Relaxed surfaces of Ti2InN (P63/mmc)

Miller indices refer to the conventional cell with roughly a = 3.1 Å, c = 14.0 Å. A slab's termination, or an adsorbate's site, needn't be the most stable one. Unless it was free, the lattice is the bulk crystal's, which may come from another functional.

A (0001) slab with OH added as an adsorbate (HIn8N8OTi16), relaxed in RPBE with the first 16 atoms held:
34
Lattice="6.2326 0 0 -3.1163 5.3976 0 0 0 26.4371" pbc="T T F"
In 0 1.799 6.027
In 3.116 1.799 6.027
In -1.558 4.498 6.027
In 1.558 4.498 6.027
Ti 1.558 0.9 8.533
Ti 4.674 0.9 8.533
Ti 0 3.598 8.533
Ti 3.116 3.598 8.533
N 0 0 9.641
N 3.116 0 9.641
N -1.558 2.699 9.641
N 1.558 2.699 9.641
Ti 0 1.799 10.754
Ti 3.116 1.799 10.754
Ti -1.558 4.498 10.754
Ti 1.558 4.498 10.754
In 1.556 0.898 13.186
In 4.675 0.898 13.186
In -0.002 3.598 13.183
In 3.115 3.6 13.186
Ti -0.002 1.787 15.628
Ti 3.114 1.798 15.616
Ti -1.569 4.502 15.628
Ti 1.565 4.502 15.628
N 3.114 0.002 16.735
N 1.56 2.695 16.735
N 4.669 2.695 16.734
N 3.115 5.396 16.71
Ti 1.557 0.899 17.837
Ti 4.671 0.899 17.837
Ti -0.002 3.597 17.779
Ti 3.114 3.596 17.837
O 3.115 1.797 19.083
H 3.114 1.796 20.051

A (0001) slab with OH added as an adsorbate (HIn8N8OTi16), relaxed in RPBE with the first 16 atoms held:
34
Lattice="6.2326 0 0 -3.1163 5.3976 0 0 0 26.4371" pbc="T T F"
In 0 1.799 6.027
In 3.116 1.799 6.027
In -1.558 4.498 6.027
In 1.558 4.498 6.027
Ti 1.558 0.9 8.533
Ti 4.674 0.9 8.533
Ti 0 3.598 8.533
Ti 3.116 3.598 8.533
N 0 0 9.641
N 3.116 0 9.641
N -1.558 2.699 9.641
N 1.558 2.699 9.641
Ti 0 1.799 10.754
Ti 3.116 1.799 10.754
Ti -1.558 4.498 10.754
Ti 1.558 4.498 10.754
In 1.562 0.902 13.187
In 4.672 0.902 13.187
In 0.001 3.599 13.169
In 3.117 3.595 13.187
Ti 0.002 1.816 15.614
Ti -1.541 4.49 15.614
Ti 1.546 4.49 15.614
Ti 3.118 1.799 15.662
N 0.002 0 16.617
N -1.555 2.7 16.74
N 1.56 2.7 16.741
N 0.002 5.397 16.741
Ti 1.517 0.875 17.836
Ti 4.72 0.875 17.836
Ti 0.002 3.598 17.788
Ti 3.119 3.649 17.836
O 0.001 0 19.137
H -3.115 5.397 20.107
